Relaxed structures: R-3m CaCN2(01-12) on Imma Ca3GeO(001)

3 cells of CaCN2(01-12) on 1 of Ca3GeO(001), with [20-2-1] along [100]; the film is strained by +4.5% and +0.8% in the plane and −0.1% along its normal. The learned potential PET-MAD placed the film on the substrate, for up to three pairs of terminations. DFT then relaxed up to 6 Å on each side of the interface, with the rest of the substrate held and the rest of the film rigid, and the same atoms of each slab alone.

The interface (21 C, 63 Ca, 14 Ge, 42 N and 14 O atoms), relaxed in r2SCAN+rVV10:
154
Lattice="6.6392 0 0 0 9.3867 0 0 0 56" pbc="T T F"
Ca 4.457 0.013 6.777
Ca 4.457 4.687 6.775
Ca 0.166 7.039 7.802
O 6.435 4.721 7.974
O 6.436 9.357 7.975
Ca 0.059 2.347 8.05
Ge 3.386 2.349 8.12
Ge 3.425 7.038 8.187
Ca 1.782 4.759 9.468
Ca 1.78 9.321 9.468
Ca 5.142 4.851 9.862
Ca 5.141 9.226 9.862
Ca 3.326 2.346 11.117
Ge 0.031 2.348 11.322
Ge 0.076 7.042 11.325
O 3.329 0.014 11.354
O 3.329 4.678 11.354
Ca 3.241 7.04 11.532
Ca 1.66 0.205 12.992
Ca 4.979 0.205 12.992
Ca 1.66 4.488 12.992
Ca 4.979 4.488 12.992
Ca 0 7.04 14.373
O 0 0 14.66
Ge 3.32 2.347 14.651
O 0 4.693 14.66
Ge 3.32 7.04 14.668
Ca 0 2.347 14.946
Ca 1.66 4.899 16.327
Ca 4.979 4.899 16.327
Ca 1.66 9.181 16.327
Ca 4.979 9.181 16.327
Ca 3.32 2.347 17.709
O 3.32 0 17.995
Ge 0 2.347 18.004
O 3.32 4.693 17.995
Ge 0 7.04 17.986
Ca 3.32 7.04 18.281
Ca 1.66 0.205 19.662
Ca 4.979 0.205 19.662
Ca 1.66 4.488 19.662
Ca 4.979 4.488 19.662
Ca 0 7.04 21.044
O 0 0 21.33
Ge 3.32 2.347 21.321
O 0 4.693 21.33
Ge 3.32 7.04 21.339
Ca 0 2.347 21.616
Ca 1.66 4.899 22.998
Ca 4.979 4.899 22.998
Ca 1.66 9.181 22.998
Ca 4.979 9.181 22.998
Ca 3.246 2.349 24.415
O 3.341 0.003 24.643
Ge 0.094 2.392 24.654
O 3.335 4.691 24.688
Ge 0.01 7.027 24.706
Ca 3.327 7.041 24.924
Ca 5.191 0.244 26.085
Ca 5.123 4.47 26.235
Ca 1.767 0.117 26.533
Ca 1.751 4.542 26.505
Ge 3.414 2.318 27.949
Ca 0.081 7.008 27.883
Ge 3.199 7.039 27.897
O 6.49 9.376 27.93
O 6.374 4.686 28.228
Ca 0.18 2.338 28.456
Ca 4.551 9.231 29.02
Ca 4.248 4.761 29.246
N 0.197 2.333 30.973
C 1.145 1.681 31.41
Ca 0.312 4.779 31.421
Ca 2.347 7.942 31.375
N 4.721 8.794 31.379
Ca 4.456 1.832 31.541
C 5.662 8.023 31.542
N 2.53 5.55 31.595
N 6.606 7.246 31.709
N 4.595 4.249 31.789
C 3.542 4.908 31.755
N 2.095 1.035 31.852
N 4.687 1.672 33.928
N 0.286 4.745 33.881
N 2.468 7.889 33.877
Ca 0.116 7.211 34.24
Ca 2.311 0.939 34.274
C 5.625 0.984 34.327
C 1.236 4.092 34.307
Ca 4.58 4.119 34.302
C 3.416 7.235 34.3
N 6.564 0.298 34.73
N 2.19 3.434 34.721
N 4.372 6.577 34.719
N 2.558 0.749 36.655
N 4.771 3.878 36.655
N 0.344 7.007 36.655
Ca 0.198 0.179 37.166
C 3.52 0.183 37.167
Ca 2.412 3.308 37.166
C 5.733 3.312 37.167
C 1.307 6.441 37.167
Ca 4.625 6.437 37.166
N 0.056 2.746 37.68
N 2.269 5.875 37.68
N 4.482 9.003 37.68
N 2.635 3.04 39.571
N 4.849 6.169 39.571
N 0.422 9.298 39.571
Ca 0.277 2.47 40.082
C 3.598 2.475 40.084
Ca 2.49 5.599 40.082
C 5.811 5.604 40.084
C 1.385 8.733 40.084
Ca 4.703 8.728 40.082
N 4.56 1.908 40.596
N 0.134 5.037 40.596
N 2.347 8.166 40.596
N 0.5 2.203 42.487
N 2.713 5.332 42.487
N 4.927 8.461 42.487
C 1.463 1.638 42.999
Ca 4.781 1.633 42.998
Ca 0.354 4.762 42.998
C 3.676 4.766 42.999
Ca 2.568 7.891 42.998
C 5.889 7.895 42.999
N 2.425 1.071 43.512
N 4.638 4.2 43.512
N 0.212 7.329 43.512
N 5.057 1.49 45.448
N 0.631 4.619 45.448
N 2.844 7.747 45.448
Ca 2.683 0.836 45.934
C 6.005 0.833 45.871
C 1.579 3.962 45.871
Ca 4.896 3.964 45.934
Ca 0.47 7.093 45.934
C 3.792 7.091 45.871
N 0.312 0.177 46.296
N 2.525 3.306 46.296
N 4.738 6.434 46.296
N 2.806 0.75 48.438
N 5.019 3.878 48.438
N 0.593 7.007 48.438
Ca 0.416 0.102 48.693
Ca 2.629 3.23 48.693
Ca 4.842 6.359 48.693
C 3.79 0.063 48.76
C 6.003 3.192 48.76
C 1.577 6.321 48.76
N 0.333 2.512 49.05
N 2.546 5.641 49.05
N 4.76 8.77 49.05

The strained slab of R-3m CaCN2(01-12) alone (21 C, 21 Ca and 42 N atoms), relaxed in r2SCAN+rVV10:
84
Lattice="6.6392 0 0 0 9.3867 0 0 0 32" pbc="T T F"
N 0.203 2.415 7.109
N 2.416 5.544 7.11
N 4.629 8.673 7.109
C 1.175 1.729 7.382
Ca 4.55 1.69 7.432
Ca 0.124 4.818 7.432
C 3.388 4.858 7.382
Ca 2.337 7.947 7.432
C 5.601 7.987 7.382
N 2.161 1.033 7.675
N 4.374 4.162 7.675
N 6.587 7.291 7.675
N 4.625 1.635 9.819
N 0.198 4.764 9.819
N 2.412 7.893 9.819
Ca 2.253 0.971 10.168
C 5.574 0.972 10.232
C 1.147 4.101 10.232
Ca 4.466 4.1 10.168
Ca 0.04 7.229 10.168
C 3.361 7.23 10.232
N 6.525 0.307 10.64
N 2.099 3.436 10.64
N 4.312 6.565 10.64
N 2.506 0.74 12.571
N 4.719 3.869 12.571
N 0.293 6.998 12.571
Ca 0.147 0.17 13.082
C 3.469 0.175 13.084
Ca 2.36 3.299 13.082
C 5.682 3.304 13.084
C 1.256 6.433 13.084
Ca 4.573 6.428 13.082
N 0.004 2.737 13.596
N 2.217 5.866 13.596
N 4.431 8.995 13.596
N 2.584 3.032 15.487
N 4.797 6.161 15.487
N 0.371 9.289 15.487
Ca 0.225 2.462 15.998
C 3.547 2.466 16
Ca 2.438 5.591 15.998
C 5.76 5.595 16
C 1.334 8.724 16
Ca 4.651 8.72 15.998
N 4.508 1.9 16.512
N 0.082 5.029 16.512
N 2.295 8.157 16.512
N 0.449 2.194 18.403
N 2.662 5.323 18.403
N 4.875 8.452 18.403
C 1.412 1.629 18.916
Ca 4.729 1.625 18.914
Ca 0.303 4.753 18.914
C 3.625 4.758 18.916
Ca 2.516 7.882 18.914
C 5.838 7.887 18.916
N 2.373 1.062 19.428
N 4.587 4.191 19.428
N 0.16 7.32 19.428
N 5.006 1.481 21.365
N 0.58 4.61 21.365
N 2.793 7.739 21.365
C 5.954 0.825 21.788
C 1.528 3.953 21.788
C 3.741 7.082 21.788
Ca 2.632 0.827 21.85
Ca 4.845 3.956 21.85
Ca 0.419 7.085 21.85
N 0.261 0.168 22.213
N 2.474 3.297 22.213
N 4.687 6.426 22.213
N 2.755 0.741 24.355
N 4.968 3.87 24.355
N 0.542 6.999 24.355
Ca 0.365 0.093 24.609
Ca 2.578 3.222 24.609
Ca 4.791 6.351 24.609
C 3.739 0.054 24.677
C 5.952 3.183 24.677
C 1.526 6.312 24.677
N 0.282 2.504 24.967
N 2.495 5.633 24.967
N 4.708 8.762 24.967
